Relaxed structures from a DFT study of O at the coincidence interface of Mo(110) with N-terminated WC-type TaN(0001)

They can include metastable forms and reference structures, such as a clean host or a free molecule. Learned potentials proposed many of the starting structures, and made any amorphous part.

A slab (Mo89N56OTa42), relaxed in r2SCAN with the first 43 atoms held:
188
Lattice="0 7.7175 0 -13.6428 0 0 0 0 34.03" pbc="T T F"
Ta -7.311 0.34 13.397
Ta -13.247 1.516 13.412
Ta -2.503 2.002 13.376
Ta -5.38 2.527 13.371
Ta -8.296 3.112 13.43
Ta -0.578 4.255 13.393
Ta -3.467 4.739 13.373
Ta -6.343 5.292 13.394
Ta -12.262 6.477 13.447
Ta -1.54 6.986 13.381
Ta -4.421 7.488 13.366
Ta -10.272 0.92 13.471
Ta -11.268 3.704 13.487
Ta -9.288 5.874 13.455
N -6.949 1.996 14.668
N -7.91 4.771 14.691
N -5.987 6.945 14.685
N -8.869 7.511 14.684
N -12.034 0.483 14.808
N -1.248 0.929 14.797
N -4.09 1.382 14.767
N -9.873 2.564 14.752
N -13.005 3.226 14.801
N -2.207 3.646 14.785
N -5.044 4.138 14.751
N -0.305 5.943 14.792
N -3.147 6.373 14.777
N -10.993 5.407 14.867
Mo -2.553 1.939 16.229
Mo -5.4 2.187 16.242
Mo -0.736 4.326 16.245
Mo -3.5 4.634 16.224
Mo -1.613 6.983 16.233
Mo -4.436 7.294 16.222
Mo -13.432 1.659 16.27
Mo -9.119 4.539 16.331
Mo -6.352 4.677 16.347
Mo -12.505 6.724 16.314
Mo -10.798 1.793 16.408
Mo -8.129 2.03 16.39
Mo -9.86 7.12 16.394
Mo -7.203 7.239 16.376
Mo -11.783 4.179 16.456
O -2.092 3.74 5.146
N -2.123 3.701 6.374
N -1.141 0.98 6.5
N -4.067 1.526 6.491
N -7.02 2.045 6.526
N -12.871 3.134 6.537
N -5.033 4.231 6.496
N -0.191 5.904 6.523
N -3.078 6.443 6.497
N -6.029 7.015 6.521
N -11.866 0.376 6.552
N -9.932 2.585 6.569
N -7.972 4.798 6.551
N -10.894 5.345 6.574
N -8.947 7.547 6.558
Ta -5.393 2.576 7.519
Ta -6.347 5.344 7.546
Ta -1.496 7.01 7.527
Ta -4.402 7.541 7.538
Ta -7.34 0.377 7.554
Ta -10.277 0.918 7.588
Ta -13.18 1.468 7.553
Ta -2.476 1.976 7.569
Ta -8.326 3.133 7.573
Ta -11.257 3.682 7.606
Ta -0.454 4.26 7.592
Ta -3.486 4.83 7.567
Ta -9.296 5.88 7.591
Ta -12.223 6.42 7.593
N -2.149 3.674 9.039
N -1.18 0.906 9.125
N -4.107 1.45 9.107
N -7.046 2.01 9.131
N -5.091 4.223 9.111
N -0.183 5.876 9.148
N -3.141 6.423 9.12
N -6.069 6.967 9.125
N -11.898 0.368 9.164
N -9.965 2.571 9.171
N -12.857 3.134 9.158
N -8.023 4.768 9.15
N -10.93 5.324 9.181
N -8.998 7.525 9.16
Ta -7.361 0.352 10.521
Ta -13.203 1.473 10.531
Ta -2.483 2.014 10.489
Ta -5.409 2.554 10.492
Ta -8.335 3.112 10.542
Ta -0.534 4.225 10.517
Ta -3.457 4.76 10.488
Ta -6.387 5.312 10.512
Ta -1.509 6.975 10.503
Ta -4.435 7.514 10.494
Ta -10.284 0.916 10.564
Ta -11.254 3.676 10.575
Ta -9.31 5.872 10.56
Ta -12.227 6.434 10.558
N -4.1 1.443 11.928
N -7.022 2.003 11.95
N -2.164 3.663 11.941
N -5.073 4.196 11.936
N -3.132 6.406 11.932
N -6.045 6.954 11.94
N -11.915 0.387 12.006
N -1.192 0.92 11.953
N -9.958 2.571 12.016
N -12.887 3.145 11.992
N -8.002 4.765 11.974
N -10.94 5.336 12.028
N -0.218 5.892 11.972
N -8.982 7.524 11.99
Mo -0.847 0.587 18.5
Mo -6.305 0.713 18.494
Mo -3.575 0.688 18.473
Mo -1.766 3.2 18.495
Mo -7.24 3.283 18.494
Mo -4.483 3.28 18.48
Mo -13.589 5.704 18.544
Mo -8.165 5.828 18.525
Mo -2.665 5.806 18.477
Mo -5.4 5.855 18.477
Mo -11.803 0.552 18.596
Mo -9.061 0.661 18.605
Mo -12.706 3.114 18.619
Mo -9.973 3.196 18.625
Mo -10.878 5.729 18.612
Mo -5.416 1.983 20.74
Mo -2.688 1.955 20.734
Mo -3.601 4.542 20.729
Mo -4.501 7.122 20.732
Mo -1.786 7.087 20.744
Mo -13.617 1.924 20.777
Mo -10.868 1.919 20.818
Mo -8.128 1.942 20.788
Mo -11.797 4.488 20.81
Mo -9.035 4.501 20.796
Mo -6.318 4.548 20.759
Mo -0.881 4.511 20.761
Mo -12.701 7.064 20.787
Mo -9.953 7.063 20.801
Mo -7.216 7.101 20.768
Mo -11.792 0.643 23.009
Mo -3.604 0.648 22.954
Mo -0.881 0.647 22.985
Mo -9.044 0.658 23.005
Mo -6.321 0.657 22.98
Mo -12.702 3.217 23.008
Mo -9.966 3.224 23.009
Mo -7.221 3.244 23.009
Mo -4.508 3.22 22.973
Mo -1.799 3.223 22.983
Mo -13.619 5.792 22.999
Mo -10.868 5.793 23.018
Mo -8.139 5.809 23.014
Mo -5.427 5.788 22.981
Mo -2.695 5.795 22.965
Mo -13.612 1.939 25.245
Mo -8.147 1.925 25.179
Mo -5.435 1.956 25.211
Mo -2.692 1.955 25.199
Mo -11.789 4.504 25.249
Mo -3.624 4.541 25.223
Mo -0.879 4.514 25.234
Mo -12.702 7.077 25.25
Mo -9.965 7.062 25.229
Mo -7.198 7.071 25.236
Mo -4.495 7.094 25.156
Mo -1.796 7.106 25.24
Mo -10.865 1.911 25.263
Mo -9.028 4.481 25.252
Mo -6.318 4.512 25.266
Mo -3.687 0.709 27.34
Mo -9.956 3.153 27.326
Mo -1.813 3.235 27.34
Mo -4.413 3.288 27.313
Mo -8.25 5.703 27.336
Mo -2.717 5.858 27.311
Mo -11.785 0.615 27.364
Mo -8.98 0.562 27.36
Mo -0.891 0.68 27.355
Mo -12.673 3.237 27.361
Mo -10.863 5.775 27.354
Mo -0.004 5.78 27.357
Mo -6.753 1.769 27.518
Mo -5.882 7.166 27.527

A slab (Mo89N56OTa42), relaxed in r2SCAN with the first 43 atoms held:
188
Lattice="0 7.7175 0 -13.6428 0 0 0 0 34.03" pbc="T T F"
Ta -7.311 0.34 13.397
Ta -13.247 1.516 13.412
Ta -2.503 2.002 13.376
Ta -5.38 2.527 13.371
Ta -8.296 3.112 13.43
Ta -0.578 4.255 13.393
Ta -3.467 4.739 13.373
Ta -6.343 5.292 13.394
Ta -12.262 6.477 13.447
Ta -1.54 6.986 13.381
Ta -4.421 7.488 13.366
Ta -10.272 0.92 13.471
Ta -11.268 3.704 13.487
Ta -9.288 5.874 13.455
N -6.949 1.996 14.668
N -7.91 4.771 14.691
N -5.987 6.945 14.685
N -8.869 7.511 14.684
N -12.034 0.483 14.808
N -1.248 0.929 14.797
N -4.09 1.382 14.767
N -9.873 2.564 14.752
N -13.005 3.226 14.801
N -2.207 3.646 14.785
N -5.044 4.138 14.751
N -0.305 5.943 14.792
N -3.147 6.373 14.777
N -10.993 5.407 14.867
Mo -2.553 1.939 16.229
Mo -5.4 2.187 16.242
Mo -0.736 4.326 16.245
Mo -3.5 4.634 16.224
Mo -1.613 6.983 16.233
Mo -4.436 7.294 16.222
Mo -13.432 1.659 16.27
Mo -9.119 4.539 16.331
Mo -6.352 4.677 16.347
Mo -12.505 6.724 16.314
Mo -10.798 1.793 16.408
Mo -8.129 2.03 16.39
Mo -9.86 7.12 16.394
Mo -7.203 7.239 16.376
Mo -11.783 4.179 16.456
O -3.065 6.499 5.141
N -3.103 6.46 6.368
N -1.164 0.945 6.509
N -4.055 1.482 6.495
N -7.007 2.054 6.534
N -12.838 3.136 6.542
N -2.117 3.737 6.491
N -5.045 4.282 6.497
N -7.996 4.799 6.542
N -0.2 5.892 6.522
N -6.012 6.986 6.504
N -11.866 0.384 6.565
N -9.919 2.585 6.567
N -10.905 5.339 6.569
N -8.948 7.551 6.561
Ta -2.472 2.05 7.516
Ta -5.38 2.579 7.543
Ta -0.512 4.228 7.538
Ta -6.371 5.331 7.53
Ta -7.326 0.38 7.557
Ta -10.272 0.917 7.598
Ta -13.195 1.462 7.577
Ta -8.318 3.131 7.572
Ta -11.25 3.673 7.591
Ta -3.452 4.732 7.565
Ta -9.303 5.887 7.586
Ta -12.228 6.44 7.594
Ta -1.43 7.019 7.577
Ta -4.464 7.586 7.567
N -3.126 6.428 9.032
N -1.16 0.912 9.132
N -4.121 1.461 9.119
N -7.048 2.008 9.138
N -2.158 3.66 9.116
N -5.087 4.206 9.112
N -8.022 4.768 9.148
N -0.188 5.889 9.142
N -6.07 6.978 9.119
N -11.897 0.366 9.171
N -9.968 2.567 9.171
N -12.866 3.126 9.154
N -10.933 5.327 9.173
N -8.998 7.525 9.162
Ta -7.363 0.352 10.523
Ta -13.2 1.473 10.538
Ta -2.484 2.008 10.493
Ta -5.412 2.553 10.5
Ta -8.337 3.112 10.542
Ta -0.534 4.227 10.515
Ta -3.458 4.765 10.486
Ta -6.385 5.312 10.507
Ta -1.508 6.977 10.501
Ta -4.431 7.514 10.486
Ta -10.284 0.916 10.567
Ta -11.256 3.676 10.57
Ta -9.31 5.872 10.558
Ta -12.227 6.434 10.559
N -4.101 1.44 11.929
N -2.165 3.663 11.941
N -5.072 4.199 11.936
N -3.132 6.407 11.93
N -6.043 6.954 11.937
N -11.914 0.386 12.008
N -1.191 0.918 11.955
N -7.024 2.002 11.951
N -9.959 2.573 12.015
N -12.886 3.147 11.993
N -8 4.766 11.973
N -10.939 5.335 12.027
N -0.219 5.893 11.972
N -8.982 7.522 11.99
Mo -0.846 0.586 18.5
Mo -6.305 0.713 18.494
Mo -3.575 0.688 18.473
Mo -1.766 3.199 18.495
Mo -7.24 3.283 18.494
Mo -4.483 3.28 18.48
Mo -13.589 5.704 18.544
Mo -8.165 5.828 18.525
Mo -2.664 5.805 18.477
Mo -5.4 5.855 18.477
Mo -11.802 0.551 18.596
Mo -9.061 0.661 18.605
Mo -12.706 3.113 18.619
Mo -9.973 3.196 18.625
Mo -10.877 5.729 18.611
Mo -5.415 1.982 20.74
Mo -2.687 1.955 20.734
Mo -3.6 4.541 20.728
Mo -4.5 7.122 20.732
Mo -1.786 7.087 20.745
Mo -13.616 1.924 20.777
Mo -10.867 1.919 20.818
Mo -8.127 1.942 20.787
Mo -11.796 4.487 20.81
Mo -9.034 4.501 20.796
Mo -6.317 4.548 20.759
Mo -0.881 4.511 20.761
Mo -12.7 7.064 20.787
Mo -9.953 7.063 20.801
Mo -7.215 7.101 20.768
Mo -11.791 0.643 23.009
Mo -3.603 0.648 22.955
Mo -0.88 0.648 22.985
Mo -9.043 0.658 23.004
Mo -6.32 0.656 22.98
Mo -12.7 3.217 23.008
Mo -9.964 3.225 23.009
Mo -7.219 3.243 23.009
Mo -4.506 3.22 22.973
Mo -1.798 3.223 22.983
Mo -13.618 5.792 22.999
Mo -10.867 5.794 23.018
Mo -8.137 5.808 23.013
Mo -5.425 5.788 22.981
Mo -2.693 5.795 22.965
Mo -13.61 1.94 25.245
Mo -8.146 1.925 25.179
Mo -5.435 1.953 25.215
Mo -2.69 1.956 25.199
Mo -11.786 4.505 25.249
Mo -3.623 4.541 25.222
Mo -0.877 4.516 25.234
Mo -9.963 7.063 25.229
Mo -7.198 7.069 25.232
Mo -4.494 7.093 25.155
Mo -1.795 7.107 25.241
Mo -10.863 1.911 25.264
Mo -9.025 4.481 25.252
Mo -6.315 4.51 25.266
Mo -12.7 7.079 25.25
Mo -3.683 0.714 27.342
Mo -9.953 3.155 27.327
Mo -1.81 3.238 27.341
Mo -4.408 3.294 27.315
Mo -8.244 5.707 27.333
Mo -2.716 5.86 27.312
Mo -11.783 0.618 27.364
Mo -8.975 0.567 27.357
Mo -0.888 0.682 27.356
Mo -12.671 3.239 27.362
Mo -10.86 5.777 27.353
Mo -0.001 5.783 27.357
Mo -6.75 1.781 27.521
Mo -5.878 7.179 27.525

A slab (Mo89N56OTa42), relaxed in r2SCAN with the first 43 atoms held:
188
Lattice="0 7.7175 0 -13.6428 0 0 0 0 34.03" pbc="T T F"
Ta -7.311 0.34 13.397
Ta -13.247 1.516 13.412
Ta -2.503 2.002 13.376
Ta -5.38 2.527 13.371
Ta -8.296 3.112 13.43
Ta -0.578 4.255 13.393
Ta -3.467 4.739 13.373
Ta -6.343 5.292 13.394
Ta -12.262 6.477 13.447
Ta -1.54 6.986 13.381
Ta -4.421 7.488 13.366
Ta -10.272 0.92 13.471
Ta -11.268 3.704 13.487
Ta -9.288 5.874 13.455
N -6.949 1.996 14.668
N -7.91 4.771 14.691
N -5.987 6.945 14.685
N -8.869 7.511 14.684
N -12.034 0.483 14.808
N -1.248 0.929 14.797
N -4.09 1.382 14.767
N -9.873 2.564 14.752
N -13.005 3.226 14.801
N -2.207 3.646 14.785
N -5.044 4.138 14.751
N -0.305 5.943 14.792
N -3.147 6.373 14.777
N -10.993 5.407 14.867
Mo -2.553 1.939 16.229
Mo -5.4 2.187 16.242
Mo -0.736 4.326 16.245
Mo -3.5 4.634 16.224
Mo -1.613 6.983 16.233
Mo -4.436 7.294 16.222
Mo -13.432 1.659 16.27
Mo -9.119 4.539 16.331
Mo -6.352 4.677 16.347
Mo -12.505 6.724 16.314
Mo -10.798 1.793 16.408
Mo -8.129 2.03 16.39
Mo -9.86 7.12 16.394
Mo -7.203 7.239 16.376
Mo -11.783 4.179 16.456
O -4.37 7.564 3.783
Ta -4.35 7.631 5.506
N -3.987 1.687 6.302
N -2.995 6.502 6.388
N -6.018 7.088 6.416
N -1.202 0.972 6.527
N -4.979 4.341 6.492
N -11.854 0.4 6.596
N -6.876 2.13 6.553
N -9.814 2.59 6.608
N -12.83 3.163 6.584
N -2.155 3.751 6.556
N -7.831 4.841 6.606
N -10.823 5.352 6.611
N -0.179 5.958 6.574
N -8.817 7.609 6.621
Ta -5.259 2.618 7.431
Ta -2.453 2.065 7.539
Ta -3.37 4.963 7.514
Ta -6.264 5.481 7.501
Ta -7.258 0.412 7.598
Ta -10.265 0.897 7.634
Ta -13.189 1.456 7.58
Ta -8.291 3.166 7.633
Ta -11.221 3.645 7.616
Ta -0.49 4.239 7.594
Ta -9.27 5.889 7.64
Ta -12.187 6.4 7.611
Ta -1.469 6.995 7.61
N -1.136 0.908 9.132
N -4.072 1.587 9.082
N -2.091 3.667 9.136
N -5.08 4.254 9.084
N -3.011 6.368 9.133
N -6.185 6.948 9.134
N -11.891 0.359 9.182
N -7.108 1.999 9.151
N -9.985 2.559 9.19
N -12.848 3.121 9.171
N -8.094 4.752 9.198
N -10.94 5.316 9.194
N -0.162 5.868 9.164
N -9.043 7.512 9.2
Ta -4.427 7.528 10.356
Ta -7.377 0.348 10.529
Ta -13.194 1.471 10.548
Ta -2.482 2.021 10.49
Ta -5.399 2.566 10.464
Ta -0.519 4.22 10.539
Ta -3.44 4.771 10.485
Ta -6.399 5.315 10.496
Ta -1.495 6.971 10.518
Ta -10.292 0.912 10.585
Ta -8.348 3.109 10.564
Ta -11.258 3.671 10.587
Ta -9.326 5.866 10.583
Ta -12.225 6.43 10.572
N -4.106 1.438 11.902
N -5.074 4.196 11.934
N -3.136 6.415 11.92
N -6.038 6.955 11.924
N -11.914 0.386 12.017
N -1.188 0.922 11.965
N -7.019 2.003 11.955
N -9.96 2.573 12.029
N -12.881 3.142 12.005
N -2.162 3.664 11.95
N -8.001 4.766 11.984
N -10.943 5.334 12.04
N -0.213 5.894 11.987
N -8.984 7.525 12.005
Mo -0.846 0.584 18.5
Mo -6.305 0.711 18.495
Mo -3.575 0.686 18.474
Mo -1.766 3.197 18.496
Mo -7.24 3.281 18.494
Mo -4.483 3.278 18.481
Mo -13.589 5.701 18.544
Mo -8.165 5.826 18.526
Mo -2.664 5.803 18.477
Mo -5.4 5.853 18.478
Mo -11.802 0.549 18.596
Mo -9.061 0.659 18.606
Mo -12.706 3.111 18.619
Mo -9.973 3.194 18.626
Mo -10.877 5.727 18.612
Mo -5.416 1.978 20.741
Mo -2.688 1.951 20.734
Mo -3.601 4.537 20.729
Mo -4.5 7.118 20.733
Mo -1.786 7.083 20.745
Mo -13.617 1.92 20.777
Mo -10.868 1.915 20.818
Mo -8.128 1.938 20.788
Mo -11.797 4.484 20.81
Mo -9.035 4.497 20.796
Mo -6.317 4.544 20.76
Mo -0.881 4.507 20.762
Mo -12.701 7.06 20.787
Mo -9.953 7.06 20.802
Mo -7.216 7.097 20.769
Mo -11.792 0.638 23.009
Mo -3.605 0.643 22.956
Mo -0.881 0.643 22.986
Mo -9.045 0.653 23.004
Mo -6.321 0.651 22.98
Mo -12.701 3.212 23.009
Mo -9.965 3.219 23.009
Mo -7.22 3.238 23.01
Mo -4.507 3.214 22.974
Mo -1.799 3.218 22.983
Mo -13.619 5.787 23
Mo -10.868 5.788 23.018
Mo -8.138 5.803 23.014
Mo -5.426 5.782 22.981
Mo -2.694 5.79 22.965
Mo -13.611 1.934 25.246
Mo -8.148 1.918 25.18
Mo -5.438 1.946 25.218
Mo -2.692 1.95 25.2
Mo -11.788 4.499 25.25
Mo -3.624 4.534 25.223
Mo -0.878 4.509 25.235
Mo -9.965 7.056 25.229
Mo -7.201 7.061 25.23
Mo -4.495 7.086 25.155
Mo -1.796 7.1 25.242
Mo -10.865 1.905 25.264
Mo -9.027 4.474 25.252
Mo -6.317 4.504 25.267
Mo -12.701 7.072 25.251
Mo -3.682 0.707 27.343
Mo -9.956 3.147 27.327
Mo -1.811 3.23 27.342
Mo -4.408 3.287 27.318
Mo -8.243 5.699 27.331
Mo -2.718 5.852 27.312
Mo -11.784 0.61 27.365
Mo -8.975 0.561 27.357
Mo -0.89 0.674 27.356
Mo -12.672 3.231 27.362
Mo -10.861 5.77 27.353
Mo -0.003 5.775 27.357
Mo -6.751 1.777 27.523
Mo -5.878 7.173 27.522
